Relaxed structures: CdHfF6

Biaxial strain was applied to CdHfF6 in the (001) plane. Positive strain is tensile. Indices refer to the conventional cell of the ordered crystal (P4/mmm). The atoms and the rest of the lattice relaxed, so that the only stress is the imposed one.

CdHfF6 (P4/mmm), relaxed in PBEsol (GPAW) (doubtful: two programs disagree under PBEsol):
{"group": "P4/mmm", "cell": {"a": 4.178, "c": 8.986}, "sites": [["Cd", "1c", 0.5, 0.5, 0], ["F", "2e", 0, 0.5, 0.5], ["F", "2f", 0, 0.5, 0], ["F", "2h", 0.5, 0.5, 0.2858], ["Hf", "1d", 0.5, 0.5, 0.5]]}

CdHfF6 (P4/mmm), relaxed in LDA (Quantum ESPRESSO):
{"group": "P4/mmm", "cell": {"a": 4.131, "c": 8.703}, "sites": [["Cd", "1c", 0.5, 0.5, 0], ["F", "2e", 0, 0.5, 0.5], ["F", "2f", 0, 0.5, 0], ["F", "2h", 0.5, 0.5, 0.2815], ["Hf", "1d", 0.5, 0.5, 0.5]]}

CdHfF6 (P4/mmm), -0.75% biaxial strain in the (001) plane, relaxed in r2SCAN (VASP):
{"group": "P4/mmm", "cell": {"a": 4.158, "c": 8.897}, "sites": [["Cd", "1c", 0.5, 0.5, 0], ["F", "2e", 0, 0.5, 0.5], ["F", "2f", 0, 0.5, 0], ["F", "2h", 0.5, 0.5, 0.286], ["Hf", "1d", 0.5, 0.5, 0.5]]}

CdHfF6 (P4/mmm), -0.75% biaxial strain in the (001) plane, relaxed in PBEsol (GPAW):
{"group": "P4/mmm", "cell": {"a": 4.148, "c": 9.004}, "sites": [["Cd", "1c", 0.5, 0.5, 0], ["F", "2e", 0, 0.5, 0.5], ["F", "2f", 0, 0.5, 0], ["F", "2h", 0.5, 0.5, 0.286], ["Hf", "1d", 0.5, 0.5, 0.5]]}

CdHfF6 (P4/mmm), -0.75% biaxial strain in the (001) plane, relaxed in LDA (Quantum ESPRESSO):
{"group": "P4/mmm", "cell": {"a": 4.1, "c": 8.726}, "sites": [["Cd", "1c", 0.5, 0.5, 0], ["F", "2e", 0, 0.5, 0.5], ["F", "2f", 0, 0.5, 0], ["F", "2h", 0.5, 0.5, 0.282], ["Hf", "1d", 0.5, 0.5, 0.5]]}

CdHfF6 (P4/mmm), -1.5% biaxial strain in the (001) plane, relaxed in r2SCAN (VASP):
{"group": "P4/mmm", "cell": {"a": 4.127, "c": 8.916}, "sites": [["Cd", "1c", 0.5, 0.5, 0], ["F", "2e", 0, 0.5, 0.5], ["F", "2f", 0, 0.5, 0], ["F", "2h", 0.5, 0.5, 0.2862], ["Hf", "1d", 0.5, 0.5, 0.5]]}

CdHfF6 (P4/mmm), -1.5% biaxial strain in the (001) plane, relaxed in PBEsol (GPAW):
{"group": "P4/mmm", "cell": {"a": 4.116, "c": 9.04}, "sites": [["Cd", "1c", 0.5, 0.5, 0], ["F", "2e", 0, 0.5, 0.5], ["F", "2f", 0, 0.5, 0], ["F", "2h", 0.5, 0.5, 0.2868], ["Hf", "1d", 0.5, 0.5, 0.5]]}

CdHfF6 (P4/mmm), -1.5% biaxial strain in the (001) plane, relaxed in LDA (Quantum ESPRESSO):
{"group": "P4/mmm", "cell": {"a": 4.069, "c": 8.75}, "sites": [["Cd", "1c", 0.5, 0.5, 0], ["F", "2e", 0, 0.5, 0.5], ["F", "2f", 0, 0.5, 0], ["F", "2h", 0.5, 0.5, 0.2825], ["Hf", "1d", 0.5, 0.5, 0.5]]}

CdHfF6 (P4/mmm), -2.25% biaxial strain in the (001) plane, relaxed in r2SCAN (VASP) (doubtful: two programs disagree under PBEsol):
{"group": "P4/mmm", "cell": {"a": 4.095, "c": 8.933}, "sites": [["Cd", "1c", 0.5, 0.5, 0], ["F", "2e", 0, 0.5, 0.5], ["F", "2f", 0, 0.5, 0], ["F", "2h", 0.5, 0.5, 0.2863], ["Hf", "1d", 0.5, 0.5, 0.5]]}

CdHfF6 (P4/mmm), -2.25% biaxial strain in the (001) plane, relaxed in PBEsol (GPAW) (doubtful: two programs disagree under PBEsol):
{"group": "P4/mmm", "cell": {"a": 4.085, "c": 9.071}, "sites": [["Cd", "1c", 0.5, 0.5, 0], ["F", "2e", 0, 0.5, 0.5], ["F", "2f", 0, 0.5, 0], ["F", "2h", 0.5, 0.5, 0.2874], ["Hf", "1d", 0.5, 0.5, 0.5]]}

CdHfF6 (P4/mmm), -2.25% biaxial strain in the (001) plane, relaxed in LDA (Quantum ESPRESSO):
{"group": "P4/mmm", "cell": {"a": 4.038, "c": 8.774}, "sites": [["Cd", "1c", 0.5, 0.5, 0], ["F", "2e", 0, 0.5, 0.5], ["F", "2f", 0, 0.5, 0], ["F", "2h", 0.5, 0.5, 0.283], ["Hf", "1d", 0.5, 0.5, 0.5]]}

CdHfF6 (P4/mmm), -2.25% biaxial strain in the (001) plane, other dimensions held, relaxed in r2SCAN (VASP):
{"group": "P4/mmm", "cell": {"a": 4.095, "c": 8.883}, "sites": [["Cd", "1c", 0.5, 0.5, 0], ["F", "2e", 0, 0.5, 0.5], ["F", "2f", 0, 0.5, 0], ["F", "2h", 0.5, 0.5, 0.2852], ["Hf", "1d", 0.5, 0.5, 0.5]]}

CdHfF6 (P4/mmm), -2.25% biaxial strain in the (001) plane, other dimensions held, relaxed in PBEsol (GPAW):
{"group": "P4/mmm", "cell": {"a": 4.085, "c": 8.987}, "sites": [["Cd", "1c", 0.5, 0.5, 0], ["F", "2e", 0, 0.5, 0.5], ["F", "2f", 0, 0.5, 0], ["F", "2h", 0.5, 0.5, 0.2856], ["Hf", "1d", 0.5, 0.5, 0.5]]}

CdHfF6 (P4/mmm), -2.25% biaxial strain in the (001) plane, other dimensions held, relaxed in LDA (Quantum ESPRESSO):
{"group": "P4/mmm", "cell": {"a": 4.038, "c": 8.703}, "sites": [["Cd", "1c", 0.5, 0.5, 0], ["F", "2e", 0, 0.5, 0.5], ["F", "2f", 0, 0.5, 0], ["F", "2h", 0.5, 0.5, 0.2814], ["Hf", "1d", 0.5, 0.5, 0.5]]}
